Relaxed surfaces of MnNi3O4 (I4/mmm)

Miller indices refer to the conventional cell with roughly a = 4.2 Å, c = 8.5 Å. A slab's termination, or an adsorbate's site, needn't be the most stable one. Unless it was free, the lattice is the bulk crystal's, which may come from another functional.

A (001) slab with OH added as an adsorbate (1 H, 4 Mn, 12 Ni and 17 O atoms, net moment 1 μB), relaxed in r2SCAN+U with the first 8 atoms held:
34
Lattice="6.0054 0 0 0 6.0137 0 0 0 20.7289" pbc="T T F"
O 3.004 2.999 5.885
O 0 6.006 5.886
Ni 1.502 1.502 5.988
Ni 4.504 1.503 5.991
O 0 3.001 6.004
Ni 1.501 4.509 5.991
Ni 4.505 4.508 5.988
O 3.002 6.009 6.004
O 1.49 1.505 8.066
O 4.513 1.501 8.071
Ni 0.001 2.996 8.071
Mn 3.003 2.994 8.055
O 1.493 4.49 8.072
O 4.517 4.487 8.065
Mn 0.002 5.998 8.055
Ni 3.002 6.002 8.059
O 3 6.004 10.099
Ni 1.51 1.49 10.183
Ni 4.5 1.492 10.187
O 2.999 3.01 10.227
Ni 1.501 4.505 10.202
Ni 4.497 4.513 10.186
O 0.003 6.009 10.226
O 0.002 3 10.273
Ni 6.002 0.004 12.245
O 1.525 1.478 12.207
O 4.532 1.52 12.223
Ni 3.012 2.992 12.245
O 4.483 4.527 12.205
O 1.467 4.473 12.266
Mn 3.004 6.005 12.349
Mn 6.002 3 12.379
O 5.944 2.951 14.193
H 0.537 3.605 14.574

A (001) slab with OH added as an adsorbate (1 H, 4 Mn, 12 Ni and 17 O atoms, net moment 1 μB), relaxed in r2SCAN+U with the first 8 atoms held:
34
Lattice="6.0054 0 0 0 6.0137 0 0 0 20.7289" pbc="T T F"
O 3.004 2.999 5.885
O 0 6.006 5.886
Ni 1.502 1.502 5.988
Ni 4.504 1.503 5.991
O 0 3.001 6.004
Ni 1.501 4.509 5.991
Ni 4.505 4.508 5.988
O 3.002 6.009 6.004
O 1.493 1.502 8.066
O 4.513 1.502 8.069
Ni 0 2.996 8.071
Mn 3.002 2.994 8.054
O 1.492 4.49 8.071
O 4.513 4.49 8.066
Mn 0.001 5.999 8.054
Ni 3.001 6.002 8.059
O 3.002 6.004 10.104
Ni 1.5 1.5 10.184
Ni 4.493 1.486 10.182
O 3 3.009 10.228
Ni 1.509 4.512 10.201
Ni 4.508 4.503 10.183
O 0.004 6.01 10.228
O 0 3 10.257
Ni 6.004 0.002 12.245
O 4.457 1.452 12.212
O 1.438 1.564 12.214
Ni 3.014 2.995 12.246
O 4.576 4.444 12.213
O 1.549 4.547 12.253
Mn 3.006 6.006 12.345
Mn 6.002 2.995 12.382
O 5.943 2.937 14.202
H 0.558 3.57 14.579

A (001) slab with O added as an adsorbate (4 Mn, 12 Ni and 17 O atoms), relaxed in r2SCAN+U with the first 8 atoms held:
33
Lattice="6.0054 0 0 0 6.0137 0 0 0 20.7289" pbc="T T F"
O 3.004 2.999 5.885
O 0 6.006 5.886
Ni 1.502 1.502 5.988
Ni 4.504 1.503 5.991
O 0 3.001 6.004
Ni 1.501 4.509 5.991
Ni 4.505 4.508 5.988
O 3.002 6.009 6.004
O 1.499 1.489 8.06
O 4.506 1.488 8.076
Mn 3.008 2.996 8.051
Ni 6.001 2.998 8.065
O 1.5 4.502 8.074
O 4.507 4.505 8.07
Ni 3.006 6.002 8.067
Mn 6.004 5.998 8.062
Ni 1.498 1.479 10.13
O 6.001 2.997 10.126
O 2.999 6.01 10.143
Ni 4.501 1.486 10.224
O 3.016 3.01 10.216
Ni 1.498 4.499 10.209
Ni 4.51 4.519 10.18
O 0.011 0.01 10.307
O 1.67 1.795 12.12
O 4.507 1.498 12.302
Ni 3.087 3.098 12.252
O 1.5 4.473 12.26
O 4.489 4.515 12.268
Mn 5.963 3.003 12.368
Ni 5.932 5.889 12.384
Mn 2.986 5.991 12.441
O 1.282 0.987 13.317

A (001) slab with O added as an adsorbate (4 Mn, 12 Ni and 17 O atoms, net moment 2 μB), relaxed in r2SCAN+U with the first 8 atoms held:
33
Lattice="6.0054 0 0 0 6.0137 0 0 0 20.7289" pbc="T T F"
O 3.004 2.999 5.885
O 0 6.006 5.886
Ni 1.502 1.502 5.988
Ni 4.504 1.503 5.991
O 0 3.001 6.004
Ni 1.501 4.509 5.991
Ni 4.505 4.508 5.988
O 3.002 6.009 6.004
O 1.495 1.5 8.067
O 4.512 1.499 8.067
Ni 0.001 2.996 8.075
Mn 3.003 2.994 8.052
O 1.494 4.493 8.07
O 4.512 4.492 8.066
Mn 0.001 5.999 8.052
Ni 3.003 6.003 8.062
O 3.008 6.011 10.114
O 6.001 0 10.227
Ni 1.495 1.503 10.186
Ni 4.502 1.494 10.18
O 3.004 3.001 10.229
O 6.003 2.998 10.238
Ni 1.5 4.503 10.189
Ni 4.508 4.497 10.186
O 1.457 1.54 12.221
O 4.51 1.499 12.233
Ni 2.964 3.015 12.244
O 1.535 4.536 12.216
O 4.549 4.459 12.22
Ni 0.014 5.972 12.241
Mn 3.002 6.008 12.328
Mn 5.941 2.94 12.46
O 0.092 3.098 14.111

A (001) slab with O added as an adsorbate (4 Mn, 12 Ni and 17 O atoms, net moment 2 μB), relaxed in r2SCAN+U with the first 8 atoms held:
33
Lattice="6.0054 0 0 0 6.0137 0 0 0 20.7289" pbc="T T F"
O 3.004 2.999 5.885
O 0 6.006 5.886
Ni 1.502 1.502 5.988
Ni 4.504 1.503 5.991
O 0 3.001 6.004
Ni 1.501 4.509 5.991
Ni 4.505 4.508 5.988
O 3.002 6.009 6.004
O 1.505 1.49 8.068
O 4.501 1.49 8.069
Ni 0 2.997 8.061
Mn 3.003 2.994 8.054
O 1.505 4.503 8.068
O 4.501 4.503 8.067
Mn 0 6 8.054
Ni 3.003 6.004 8.071
O 0 2.998 10.132
Ni 1.488 1.513 10.183
Ni 4.52 1.513 10.182
O 3.003 3.005 10.241
Ni 1.486 4.488 10.183
Ni 4.518 4.49 10.183
O 0 6.011 10.24
O 3.005 6.008 10.173
O 1.431 1.565 12.223
O 4.584 1.574 12.224
O 1.429 4.432 12.219
O 4.574 4.435 12.221
Ni 3 3 12.264
Ni 0.001 6.004 12.263
Mn 3 6.004 12.329
Mn 6 2.995 12.476
O 0.003 3.011 14.108

A (001) slab with O added as an adsorbate (4 Mn, 12 Ni and 17 O atoms, net moment 2 μB), relaxed in r2SCAN+U with the first 8 atoms held:
33
Lattice="6.0054 0 0 0 6.0137 0 0 0 20.7289" pbc="T T F"
O 3.004 2.999 5.885
O 0 6.006 5.886
Ni 1.502 1.502 5.988
Ni 4.504 1.503 5.991
O 0 3.001 6.004
Ni 1.501 4.509 5.991
Ni 4.505 4.508 5.988
O 3.002 6.009 6.004
O 1.493 1.502 8.066
O 4.513 1.501 8.069
Ni 0 2.996 8.073
Mn 3.003 2.993 8.052
O 1.493 4.491 8.069
O 4.512 4.491 8.066
Mn 0 6 8.052
Ni 3.003 6.004 8.06
O 3.004 6.007 10.108
Ni 1.501 1.497 10.185
Ni 4.499 1.492 10.186
O 3.003 3.004 10.226
Ni 1.504 4.507 10.187
Ni 4.505 4.503 10.186
O 6.004 6.012 10.225
O 0.001 3.001 10.256
O 1.469 1.528 12.217
O 4.496 1.486 12.228
Ni 2.997 2.999 12.243
O 1.515 4.517 12.221
O 4.535 4.471 12.215
Ni 0.002 6.001 12.243
Mn 3.003 6.004 12.339
Mn 5.996 2.992 12.415
O 0.039 3.035 14.113

A (001) slab with O2H added as an adsorbate (1 H, 4 Mn, 12 Ni and 18 O atoms, net moment 1 μB), relaxed in r2SCAN+U with the first 8 atoms held:
35
Lattice="6.0054 0 0 0 6.0137 0 0 0 20.7289" pbc="T T F"
O 3.004 2.999 5.885
O 0 6.006 5.886
Ni 1.502 1.502 5.988
Ni 4.504 1.503 5.991
O 0 3.001 6.004
Ni 1.501 4.509 5.991
Ni 4.505 4.508 5.988
O 3.002 6.009 6.004
O 1.495 1.5 8.066
O 4.512 1.502 8.07
Mn 3.006 2.993 8.063
Ni 6.003 2.997 8.068
O 1.495 4.49 8.067
O 4.511 4.489 8.073
Ni 3.009 6.002 8.059
Mn 6.001 5.997 8.054
O 3.016 6.008 10.107
Ni 1.496 1.5 10.16
Ni 4.491 1.497 10.202
O 5.994 3.006 10.24
Ni 1.513 4.516 10.178
Ni 4.505 4.489 10.211
O 5.987 6.008 10.219
O 3.012 3.005 10.266
O 1.384 1.557 12.158
O 1.555 4.603 12.185
Ni 6 5.996 12.238
Mn 3.019 0.003 12.312
O 4.463 1.454 12.262
Ni 2.94 3 12.331
O 4.612 4.397 12.29
Mn 0.043 2.981 12.368
O 0.459 3.008 14.225
O 1.905 2.944 14.393
H 2.055 3.784 14.849

A (001) slab with O2H added as an adsorbate (1 H, 4 Mn, 12 Ni and 18 O atoms, net moment 1 μB), relaxed in r2SCAN+U with the first 8 atoms held:
35
Lattice="6.0054 0 0 0 6.0137 0 0 0 20.7289" pbc="T T F"
O 3.004 2.999 5.885
O 0 6.006 5.886
Ni 1.502 1.502 5.988
Ni 4.504 1.503 5.991
O 0 3.001 6.004
Ni 1.501 4.509 5.991
Ni 4.505 4.508 5.988
O 3.002 6.009 6.004
O 1.494 1.501 8.067
O 4.511 1.502 8.072
Mn 3.005 2.994 8.061
Ni 6.003 2.999 8.08
O 1.495 4.492 8.069
O 4.511 4.49 8.071
Ni 3.009 6.002 8.051
Mn 6.001 5.999 8.051
O 3.021 6.006 10.082
Ni 1.504 1.498 10.16
Ni 4.499 1.507 10.194
O 6.004 3.001 10.223
Ni 1.502 4.503 10.174
Ni 4.502 4.489 10.207
O 5.985 6.007 10.223
O 3.011 3.007 10.286
O 1.602 1.336 12.165
O 1.607 4.674 12.191
Ni 0.005 6.01 12.236
O 4.403 1.383 12.276
O 4.397 4.617 12.289
Mn 3.002 6.009 12.265
Ni 2.884 2.998 12.354
Mn 5.945 2.987 12.586
O 2.261 2.854 14.323
O 0.791 2.971 14.406
H 2.52 3.551 14.938

A (001) slab (4 Mn, 12 Ni and 16 O atoms), relaxed in r2SCAN+U with the first 8 atoms held:
32
Lattice="6.0054 0 0 0 6.0137 0 0 0 20.7289" pbc="T T F"
O 3.004 2.999 5.885
O 0 6.006 5.886
Ni 1.502 1.502 5.988
Ni 4.504 1.503 5.991
O 0 3.001 6.004
Ni 1.501 4.509 5.991
Ni 4.505 4.508 5.988
O 3.002 6.009 6.004
Mn 6.005 6 8.049
O 1.501 1.493 8.07
O 4.503 1.493 8.072
Ni 0 2.996 8.064
Mn 3.003 2.994 8.052
O 1.501 4.499 8.072
O 4.504 4.5 8.072
Ni 3.002 6.004 8.063
O 6.004 3 10.125
O 3.001 6.007 10.125
Ni 1.502 1.496 10.194
Ni 4.503 1.496 10.194
O 3.001 3.006 10.241
Ni 1.5 4.503 10.194
Ni 4.505 4.503 10.193
O 6.003 6.013 10.239
Ni 3.003 2.996 12.25
Ni 0 6.003 12.249
O 1.5 1.496 12.274
O 4.503 1.496 12.276
Mn 0 2.995 12.346
O 1.501 4.503 12.276
O 4.503 4.503 12.276
Mn 3.003 6.002 12.346

A (001) slab with OH added as an adsorbate (1 H, 4 Mn, 12 Ni and 17 O atoms, net moment 1 μB), relaxed in r2SCAN+U with the first 8 atoms held:
34
Lattice="6.0054 0 0 0 6.0137 0 0 0 20.7289" pbc="T T F"
O 4.505 1.496 5.944
Mn 0.001 2.995 5.886
O 1.501 4.501 5.944
Mn 3.004 6.002 5.885
O 1.501 1.492 5.954
Ni 3.005 2.996 5.965
O 4.502 4.501 5.954
Ni 0.002 6.003 5.964
Ni 1.522 1.509 8.035
Ni 4.495 1.499 8.013
O 2.999 3.006 7.986
Ni 1.515 4.496 8.027
Ni 4.482 4.489 8.035
O 0.004 3.005 8.068
O 0.01 6 8.055
O 3.003 6.006 8.082
O 4.611 1.4 10.043
Mn 6 0.012 10.097
O 1.535 1.518 10.109
Ni 0.001 2.996 10.125
O 4.442 4.473 10.097
O 1.406 4.613 10.102
Ni 3.004 0.018 10.192
Mn 3.029 2.932 10.25
O 5.964 5.961 11.971
O 6.004 3.119 12.104
Ni 1.512 4.513 12.204
Ni 4.469 4.518 12.183
O 2.97 5.976 12.249
O 3.022 2.989 12.371
Ni 1.423 1.503 12.463
Ni 4.698 1.553 12.61
O 0.105 1.331 14.044
H 0.136 2.058 14.673

A (001) slab with O added as an adsorbate (4 Mn, 12 Ni and 17 O atoms), relaxed in r2SCAN+U with the first 8 atoms held:
33
Lattice="6.0054 0 0 0 6.0137 0 0 0 20.7289" pbc="T T F"
O 4.505 1.496 5.944
Mn 0.001 2.995 5.886
O 1.501 4.501 5.944
Mn 3.004 6.002 5.885
O 1.501 1.492 5.954
Ni 3.005 2.996 5.965
O 4.502 4.501 5.954
Ni 0.002 6.003 5.964
Ni 1.501 1.491 8.033
Ni 4.507 1.49 8.037
O 3.003 2.996 7.972
Ni 1.505 4.505 8.033
Ni 4.501 4.507 8.031
O 0 6.013 7.979
O 3.006 0.005 8.107
O 0.001 2.994 8.094
Mn 3.005 2.975 10.121
O 1.518 4.505 10.133
O 4.493 4.503 10.131
Ni 3.006 0.006 10.199
O 1.49 1.485 10.192
O 4.523 1.489 10.208
Ni 0.004 3.006 10.154
Mn 0 6.005 10.158
O 2.995 0.022 12.249
O 0.011 3.066 12.163
Ni 1.582 4.446 12.225
Ni 4.417 4.456 12.233
Ni 1.548 1.641 12.325
Ni 4.482 1.668 12.339
O 3.006 3.03 12.325
O 0.002 5.518 12.327
O 0.004 0.728 13.098

A (001) slab with O added as an adsorbate (4 Mn, 12 Ni and 17 O atoms, net moment 4 μB), relaxed in r2SCAN+U with the first 8 atoms held:
33
Lattice="6.0054 0 0 0 6.0137 0 0 0 20.7289" pbc="T T F"
O 4.505 1.496 5.944
Mn 0.001 2.995 5.886
O 1.501 4.501 5.944
Mn 3.004 6.002 5.885
O 1.501 1.492 5.954
Ni 3.005 2.996 5.965
O 4.502 4.501 5.954
Ni 0.002 6.003 5.964
Ni 1.512 1.506 8.028
Ni 4.502 1.497 8.031
O 3.004 3.003 7.98
Ni 1.504 4.497 8.019
Ni 4.496 4.494 8.03
O 6.004 2.996 8.078
O 0.001 6.013 8.057
O 3.008 6.011 8.077
O 4.598 1.406 10.127
O 1.525 1.515 10.109
O 4.484 4.481 10.107
O 1.415 4.585 10.071
Mn 0.005 6.001 10.137
Mn 3.022 2.98 10.172
Ni 6.002 2.991 10.155
Ni 3.01 6.007 10.154
O 0.06 5.941 12.034
Ni 1.51 1.524 12.221
O 0.013 3.032 12.163
O 2.933 3.063 12.249
Ni 1.505 4.499 12.21
Ni 4.482 4.499 12.226
O 2.972 5.991 12.162
Ni 4.489 1.509 12.414
O 4.682 1.276 14.165

A (001) slab with O added as an adsorbate (4 Mn, 12 Ni and 17 O atoms), relaxed in r2SCAN+U with the first 8 atoms held:
33
Lattice="6.0054 0 0 0 6.0137 0 0 0 20.7289" pbc="T T F"
O 4.505 1.496 5.944
Mn 0.001 2.995 5.886
O 1.501 4.501 5.944
Mn 3.004 6.002 5.885
O 1.501 1.492 5.954
Ni 3.005 2.996 5.965
O 4.502 4.501 5.954
Ni 0.002 6.003 5.964
Ni 1.513 1.506 8.029
Ni 4.503 1.494 8.024
O 3.001 3.004 7.985
Ni 1.503 4.496 8.023
Ni 4.494 4.491 8.032
O 0.001 2.998 8.077
O 0.006 6.005 8.058
O 3.004 6.006 8.077
O 4.61 1.395 10.081
O 1.527 1.519 10.109
O 4.476 4.478 10.11
O 1.396 4.598 10.087
Mn 6 6.008 10.133
Mn 3.029 2.971 10.18
Ni 5.996 2.989 10.157
Ni 3.009 6.01 10.157
O 0.025 5.965 12.029
Ni 1.496 1.52 12.226
O 0.01 3.034 12.168
Ni 1.497 4.498 12.216
Ni 4.479 4.509 12.232
O 2.953 5.985 12.164
O 2.957 3.038 12.25
Ni 4.467 1.518 12.504
O 4.64 1.239 14.284

A (001) slab with O added as an adsorbate (4 Mn, 12 Ni and 17 O atoms, net moment 2 μB), relaxed in r2SCAN+U with the first 8 atoms held:
33
Lattice="6.0054 0 0 0 6.0137 0 0 0 20.7289" pbc="T T F"
O 4.505 1.496 5.944
Mn 0.001 2.995 5.886
O 1.501 4.501 5.944
Mn 3.004 6.002 5.885
O 1.501 1.492 5.954
Ni 3.005 2.996 5.965
O 4.502 4.501 5.954
Ni 0.002 6.003 5.964
Ni 1.494 1.485 8.029
Ni 4.503 1.494 8.026
Ni 1.497 4.506 8.022
Ni 4.515 4.512 8.028
O 6.005 6.01 7.981
O 0.001 2.999 8.078
O 3.003 3.005 8.052
O 3.005 6.007 8.079
O 1.483 1.473 10.111
O 4.422 1.574 10.109
Mn 3.001 2.997 10.136
Ni 6 2.988 10.148
O 1.58 4.426 10.088
O 4.526 4.517 10.115
Mn 5.984 0.011 10.18
Ni 3.011 6.01 10.151
O 2.969 3.023 12.056
Ni 1.503 1.474 12.224
O 0.036 3.007 12.158
Ni 1.498 4.504 12.206
Ni 4.526 4.498 12.221
O 2.989 5.97 12.162
O 0.042 5.952 12.272
Ni 4.522 1.467 12.447
O 4.289 1.737 14.228

A (001) slab with O2H added as an adsorbate (1 H, 4 Mn, 12 Ni and 18 O atoms, net moment 1 μB), relaxed in r2SCAN+U with the first 8 atoms held:
35
Lattice="6.0054 0 0 0 6.0137 0 0 0 20.7289" pbc="T T F"
O 4.505 1.496 5.944
Mn 0.001 2.995 5.886
O 1.501 4.501 5.944
Mn 3.004 6.002 5.885
O 1.501 1.492 5.954
Ni 3.005 2.996 5.965
O 4.502 4.501 5.954
Ni 0.002 6.003 5.964
Ni 1.521 1.51 8.028
Ni 4.494 1.501 8.024
O 3.003 3.004 7.98
Ni 1.508 4.495 8.024
Ni 4.492 4.491 8.032
O 0.004 0 8.067
O 0.003 2.999 8.071
O 3.004 6.008 8.076
O 4.597 1.4 10.095
O 1.545 1.523 10.086
Ni 6.003 3.001 10.141
O 4.484 4.484 10.089
O 1.412 4.592 10.103
Mn 0 5.996 10.111
Mn 3.006 3.037 10.209
Ni 3.008 5.989 10.166
O 0.017 0.032 11.975
O 0.012 2.921 12.13
O 2.985 0.015 12.186
Ni 1.528 1.506 12.176
Ni 4.485 1.493 12.222
O 2.999 2.963 12.313
Ni 1.436 4.5 12.375
Ni 4.557 4.489 12.437
O 0.648 4.722 14.261
O 5.169 4.746 14.257
H 0.807 3.976 14.853

A (001) slab with O2H added as an adsorbate (1 H, 4 Mn, 12 Ni and 18 O atoms, net moment 1 μB), relaxed in r2SCAN+U with the first 8 atoms held:
35
Lattice="6.0054 0 0 0 6.0137 0 0 0 20.7289" pbc="T T F"
O 4.505 1.496 5.944
Mn 0.001 2.995 5.886
O 1.501 4.501 5.944
Mn 3.004 6.002 5.885
O 1.501 1.492 5.954
Ni 3.005 2.996 5.965
O 4.502 4.501 5.954
Ni 0.002 6.003 5.964
Ni 1.5 1.486 8.033
Ni 4.496 1.495 8.02
Ni 1.509 4.502 8.025
Ni 4.507 4.514 8.028
O 0 6.01 7.985
O 0.002 3.001 8.066
O 3.004 3.003 8.061
O 3.003 6.007 8.082
O 1.488 1.47 10.107
O 4.382 1.606 10.095
Ni 0.001 2.998 10.121
O 1.643 4.385 10.091
O 4.519 4.532 10.091
Ni 3.007 0.006 10.185
Mn 5.988 0.025 10.151
Mn 3.008 2.977 10.174
O 2.999 3.004 12.108
O 0.017 3.058 12.081
Ni 1.502 4.501 12.198
Ni 4.528 4.506 12.199
O 0.025 5.91 12.19
O 2.999 5.976 12.217
Ni 1.413 1.478 12.359
Ni 4.584 1.492 12.471
O 5.169 1.595 14.305
O 0.647 1.66 14.287
H 0.849 0.922 14.876

A (001) slab with O2H added as an adsorbate (1 H, 4 Mn, 12 Ni and 18 O atoms, net moment 1 μB), relaxed in r2SCAN+U with the first 8 atoms held:
35
Lattice="6.0054 0 0 0 6.0137 0 0 0 20.7289" pbc="T T F"
O 4.505 1.496 5.944
Mn 0.001 2.995 5.886
O 1.501 4.501 5.944
Mn 3.004 6.002 5.885
O 1.501 1.492 5.954
Ni 3.005 2.996 5.965
O 4.502 4.501 5.954
Ni 0.002 6.003 5.964
Ni 1.5 1.488 8.035
Ni 4.495 1.497 8.02
Ni 1.51 4.499 8.026
Ni 4.506 4.511 8.028
O 6.005 6.01 7.984
O 0.002 3.001 8.072
O 3.004 3.002 8.059
O 3.002 6.007 8.083
Mn 5.983 0.025 10.134
O 1.487 1.475 10.111
O 4.377 1.611 10.098
Ni 0 2.996 10.135
O 1.646 4.378 10.095
O 4.516 4.524 10.092
Ni 3.006 0.006 10.183
Mn 3.008 2.976 10.182
O 3 3.006 12.129
O 0.02 3.06 12.11
Ni 1.502 4.518 12.196
Ni 4.526 4.514 12.203
O 0.022 5.913 12.159
O 2.999 5.979 12.209
Ni 1.414 1.466 12.361
Ni 4.585 1.486 12.484
O 0.66 1.406 14.301
O 5.183 1.471 14.322
H 0.871 2.167 14.858

A (001) slab with O2H added as an adsorbate (1 H, 4 Mn, 12 Ni and 18 O atoms, net moment 1 μB), relaxed in r2SCAN+U with the first 8 atoms held:
35
Lattice="6.0054 0 0 0 6.0137 0 0 0 20.7289" pbc="T T F"
O 4.505 1.496 5.944
Mn 0.001 2.995 5.886
O 1.501 4.501 5.944
Mn 3.004 6.002 5.885
O 1.501 1.492 5.954
Ni 3.005 2.996 5.965
O 4.502 4.501 5.954
Ni 0.002 6.003 5.964
Ni 1.504 1.498 8.028
Ni 4.503 1.495 8.036
O 3.004 3.002 7.98
Ni 1.502 4.499 8.032
Ni 4.503 4.502 8.028
O 0 6.011 7.978
O 6.004 2.997 8.099
O 3.006 6.009 8.098
O 1.51 4.494 10.137
O 1.508 1.499 10.158
O 4.503 1.496 10.177
Mn 3.01 2.989 10.178
Ni 6.005 2.995 10.163
O 4.499 4.496 10.156
Ni 3.005 6.006 10.162
Mn 6.003 6.003 10.15
Ni 1.467 1.475 12.23
O 0.008 3.019 12.205
Ni 1.481 4.53 12.222
Ni 4.528 4.541 12.231
O 2.986 6.004 12.205
Ni 4.533 1.466 12.318
O 0.027 5.978 12.305
O 2.955 3.05 12.428
H 3.171 2.829 13.757
O 4.432 1.549 14.345
O 3.544 2.45 14.723

A (001) slab with O2H added as an adsorbate (1 H, 4 Mn, 12 Ni and 18 O atoms, net moment 1 μB), relaxed in r2SCAN+U with the first 8 atoms held:
35
Lattice="6.0054 0 0 0 6.0137 0 0 0 20.7289" pbc="T T F"
O 4.505 1.496 5.944
Mn 0.001 2.995 5.886
O 1.501 4.501 5.944
Mn 3.004 6.002 5.885
O 1.501 1.492 5.954
Ni 3.005 2.996 5.965
O 4.502 4.501 5.954
Ni 0.002 6.003 5.964
Ni 1.518 1.509 8.033
Ni 4.496 1.5 8.02
O 3.001 3.004 7.982
Ni 1.51 4.496 8.022
Ni 4.487 4.49 8.031
O 0.001 3.001 8.071
O 0.004 6.008 8.063
O 3.001 6.008 8.077
O 4.598 1.401 10.075
O 1.522 1.515 10.11
Ni 6 2.994 10.137
O 4.464 4.481 10.092
O 1.408 4.598 10.087
Mn 6.001 6.013 10.107
Ni 3.004 0.006 10.169
Mn 3.021 2.957 10.218
O 5.997 5.958 11.975
O 6.003 3.082 12.128
Ni 1.509 4.501 12.195
Ni 4.476 4.507 12.204
O 2.977 5.977 12.192
Ni 1.44 1.507 12.341
O 2.983 3.016 12.317
Ni 4.548 1.515 12.482
O 0.674 1.27 14.242
O 5.197 1.254 14.278
H 0.854 2.004 14.842
